Relaxed crystal structures

LiCo(PO4)F (P-1), relaxed in r2SCAN+U:
{"group": "P-1", "cell": {"a": 5.099, "b": 5.277, "c": 7.27, "alpha": 110.36, "beta": 105.13, "gamma": 98.62}, "sites": [["Li", "2i", 0.0709, 0.4315, 0.8083], ["Co", "1a", 0, 0, 0], ["Co", "1h", 0.5, 0.5, 0.5], ["P", "2i", 0.4471, 0.1242, 0.7668], ["O", "2i", 0.2324, 0.767, 0.1131], ["O", "2i", 0.2922, 0.1522, 0.9271], ["O", "2i", 0.3411, 0.3127, 0.6614], ["O", "2i", 0.3693, 0.8186, 0.6116], ["F", "2i", 0.132, 0.3312, 0.2688]]}

LiCo4AlO8 (F-43m), relaxed in r2SCAN+U:
{"group": "F-43m", "cell": {"a": 7.938}, "sites": [["Li", "4a", 0, 0, 0], ["Al", "4d", 0.75, 0.75, 0.75], ["Co", "16e", 0.3727, 0.3727, 0.3727], ["O", "16e", 0.1379, 0.1379, 0.1379], ["O", "16e", 0.619, 0.619, 0.619]]}

BeCo2O4 (Fd-3m), relaxed in r2SCAN+U:
{"group": "Fd-3m", "origin": 2, "cell": {"a": 7.677}, "sites": [["Be", "8a", 0.125, 0.125, 0.125], ["Co", "16d", 0.5, 0.5, 0.5], ["O", "32e", 0.2527, 0.2527, 0.2527]]}

Co4SiO8 (F-43m), relaxed in r2SCAN+U:
{"group": "F-43m", "cell": {"a": 7.852}, "sites": [["Si", "4d", 0.75, 0.75, 0.75], ["Co", "16e", 0.3709, 0.3709, 0.3709], ["O", "16e", 0.1381, 0.1381, 0.1381], ["O", "16e", 0.627, 0.627, 0.627]]}

LiCo4GaO8 (F-43m), relaxed in r2SCAN+U:
{"group": "F-43m", "cell": {"a": 7.994}, "sites": [["Li", "4a", 0, 0, 0], ["Ga", "4d", 0.75, 0.75, 0.75], ["Co", "16e", 0.3723, 0.3723, 0.3723], ["O", "16e", 0.1385, 0.1385, 0.1385], ["O", "16e", 0.6154, 0.6154, 0.6154]]}

LiCo4GaO8 (R-3m), relaxed in r2SCAN+U:
{"group": "R-3m", "cell": {"a": 5.649, "c": 27.772}, "sites": [["Li", "6c", 0, 0, 0.0609], ["Ga", "6c", 0, 0, 0.4365], ["Co", "6c", 0, 0, 0.2524], ["Co", "9e", 0.5, 0, 0], ["Co", "9d", 0.5, 0, 0.5], ["O", "6c", 0, 0, 0.1323], ["O", "6c", 0, 0, 0.3703], ["O", "18h", 0.815, 0.185, 0.0394], ["O", "18h", 0.8211, 0.1789, 0.5399]]}

LiCo4GaO8 (P63mc), relaxed in r2SCAN+U:
{"group": "P6_3mc", "cell": {"a": 5.605, "c": 9.094}, "sites": [["Li", "2a", 0, 0, 0.558], ["Ga", "2b", "1/3", "2/3", 0.9588], ["Co", "2b", "1/3", "2/3", 0.5504], ["Co", "6c", 0.1666, 0.8334, 0.2722], ["O", "2a", 0, 0, 0.3696], ["O", "2b", "1/3", "2/3", 0.1642], ["O", "6c", 0.4839, 0.5161, 0.4026], ["O", "6c", 0.1638, 0.8362, 0.6586]]}
